Relaxed structures from a DFT study of these cases:
- HfCl4 adsorbed on a full inhibitor layer of CF3COOH (bound by CF3COOH → C2O2F3* + ½ H2; 6.3 per nm²) on bare Ru(0001)
- the reaction [C2F3O2]* + HfCl4 → Cl* + [C2F3O2]HfCl3* at a full inhibitor layer of CF3COOH (bound by CF3COOH → C2O2F3* + ½ H2; 6.3 per nm²) on bare Ru(0001)
- the reaction HfCl4 → HfCl3* + Cl* at a full inhibitor layer of CF3COOH (bound by CF3COOH → C2O2F3* + ½ H2; 6.3 per nm²) on bare Ru(0001)
- HfCl4 adsorbed on a full inhibitor layer of CF3COOH (bound by CF3COOH → C2O2F3* + ½ H2; 6.3 per nm²), less one molecule per cell, on bare Ru(0001)
- the reaction HfCl4 → HfCl3* + Cl* at a full inhibitor layer of CF3COOH (bound by CF3COOH → C2O2F3* + ½ H2; 6.3 per nm²), less one molecule per cell, on bare Ru(0001)
- the reaction [C2F3O2]* + HfCl4 → Cl* + [C2F3O2]HfCl3* at a full inhibitor layer of CF3COOH (bound by CF3COOH → C2O2F3* + ½ H2; 6.3 per nm²), less one molecule per cell, on bare Ru(0001)

They can include metastable forms and reference structures, such as a clean host or a free molecule. Learned potentials proposed many of the starting structures, and made any amorphous part.

A slab (C18Cl4F27HfO18Ru100), relaxed in r2SCAN+rVV10 with the first 50 atoms held:
168
Lattice="13.485 0 0 -6.7425 11.6784 0 0 0 30" pbc="T T F"
Ru 0 1.557 6
Ru 2.697 1.557 6
Ru 5.394 1.557 6
Ru 8.091 1.557 6
Ru 10.788 1.557 6
Ru -1.349 3.893 6
Ru 1.348 3.893 6
Ru 4.045 3.893 6
Ru 6.742 3.893 6
Ru 9.439 3.893 6
Ru -2.697 6.229 6
Ru 0 6.229 6
Ru 2.697 6.229 6
Ru 5.394 6.229 6
Ru 8.091 6.229 6
Ru -4.046 8.564 6
Ru -1.349 8.564 6
Ru 1.348 8.564 6
Ru 4.045 8.564 6
Ru 6.742 8.564 6
Ru -5.394 10.9 6
Ru -2.697 10.9 6
Ru 0 10.9 6
Ru 2.697 10.9 6
Ru 5.394 10.9 6
Ru 1.348 0.779 8.126
Ru 4.045 0.779 8.126
Ru 6.742 0.779 8.126
Ru 9.439 0.779 8.126
Ru 12.136 0.779 8.126
Ru 0 3.114 8.126
Ru 2.697 3.114 8.126
Ru 5.394 3.114 8.126
Ru 8.091 3.114 8.126
Ru 10.788 3.114 8.126
Ru -1.349 5.45 8.126
Ru 1.348 5.45 8.126
Ru 4.045 5.45 8.126
Ru 6.742 5.45 8.126
Ru 9.439 5.45 8.126
Ru -2.697 7.786 8.126
Ru 0 7.786 8.126
Ru 2.697 7.786 8.126
Ru 5.394 7.786 8.126
Ru 8.091 7.786 8.126
Ru -4.046 10.121 8.126
Ru -1.349 10.121 8.126
Ru 1.348 10.121 8.126
Ru 4.045 10.121 8.126
Ru 6.742 10.121 8.126
Ru 5.392 1.563 10.244
Ru 10.786 1.558 10.249
Ru -5.407 10.913 10.244
Ru -2.707 10.901 10.23
Ru 0.013 10.899 10.238
Ru 2.705 10.902 10.242
Ru 5.393 10.899 10.247
Ru -0.002 1.57 10.272
Ru 2.683 1.559 10.265
Ru 8.096 1.558 10.258
Ru -1.339 3.896 10.265
Ru 1.354 3.888 10.277
Ru 4.043 3.889 10.264
Ru 6.75 3.887 10.251
Ru 9.436 3.9 10.264
Ru -2.7 6.242 10.276
Ru 0.008 6.23 10.261
Ru 2.703 6.23 10.257
Ru 5.394 6.227 10.254
Ru 8.094 6.226 10.269
Ru -1.351 8.547 10.274
Ru -4.051 8.555 10.269
Ru 1.346 8.557 10.265
Ru 4.042 8.564 10.257
Ru 6.749 8.555 10.261
Ru -1.354 10.153 12.247
Ru 1.3 0.76 12.328
Ru 4.06 0.759 12.262
Ru 6.714 0.764 12.266
Ru 9.438 0.776 12.299
Ru 12.126 0.78 12.301
Ru 2.735 3.084 12.326
Ru 5.414 3.113 12.278
Ru 8.114 3.091 12.315
Ru 10.806 3.11 12.261
Ru 0.01 3.153 12.343
Ru 1.37 5.446 12.297
Ru 4.054 5.429 12.276
Ru 6.746 5.443 12.278
Ru 9.477 5.437 12.328
Ru -1.362 5.477 12.294
Ru 0.012 7.807 12.325
Ru 2.723 7.781 12.31
Ru 5.367 7.81 12.305
Ru 8.064 7.758 12.338
Ru -4.072 10.127 12.254
Ru 1.361 10.111 12.29
Ru 4.059 10.137 12.26
Ru 6.728 10.108 12.259
Ru -2.723 7.837 12.352
Cl 5.388 0.021 14.229
O 6.806 5.515 14.313
O -4.133 10.076 14.282
O 0.963 0.592 14.442
O 12.204 0.826 14.383
O 9.34 0.878 14.373
O 2.807 2.577 14.431
O 8.303 2.879 14.401
O 1.38 5.324 14.354
O 9.746 5.391 14.446
O -1.501 5.591 14.358
O 2.939 7.797 14.415
O 0.052 8.09 14.403
O 5.172 8.05 14.404
O 1.222 10.02 14.357
O 0.184 3.414 14.487
O 7.872 7.488 14.496
O -2.905 8.203 14.539
F 5.662 3.065 14.721
C 8.82 1.868 14.936
C 0.568 9.108 14.919
C -3.585 9.163 14.947
C -0.169 0.709 14.952
C 0.821 4.382 14.963
C -2.603 5.538 14.952
C 7.302 6.473 14.954
C 4.044 8.035 14.954
F 4.305 4.73 15.067
C 3.502 2.531 15.444
C 4.665 3.53 15.54
O 3.378 1.709 16.398
C 3.975 8.438 16.445
C 0.289 9.307 16.426
C -3.894 9.42 16.439
C -0.295 0.618 16.486
C 8.786 1.851 16.477
C 1.055 4.474 16.493
C -2.46 5.624 16.485
C 7.078 6.26 16.471
F 3.237 9.557 16.534
F -1.043 9.332 16.612
F -5.187 9.616 16.613
F 2.386 4.439 16.743
F 5.756 6.273 16.716
F -3.286 10.667 16.742
F 5.15 3.643 16.752
F 7.515 5.053 16.829
F -1.681 6.647 16.818
F 6.069 11.078 16.843
F 7.508 1.823 16.886
F -1.885 4.488 16.918
F 0.776 10.46 16.87
F 9.417 0.796 16.975
F 12.331 1.492 16.971
F 9.356 2.957 16.963
F 0.612 5.62 16.979
F 5.17 8.708 16.953
F 0.924 0.853 17.086
F 9.865 5.763 17.105
F 0.504 3.464 17.152
F 7.65 7.182 17.23
F 3.393 7.483 17.168
F 0.783 8.311 17.153
F -3.441 8.55 17.296
Hf 3.181 0.829 18.25
Cl 5.373 0.47 18.798
Cl 2.692 2.724 19.447
Cl -4.711 10.906 19.488
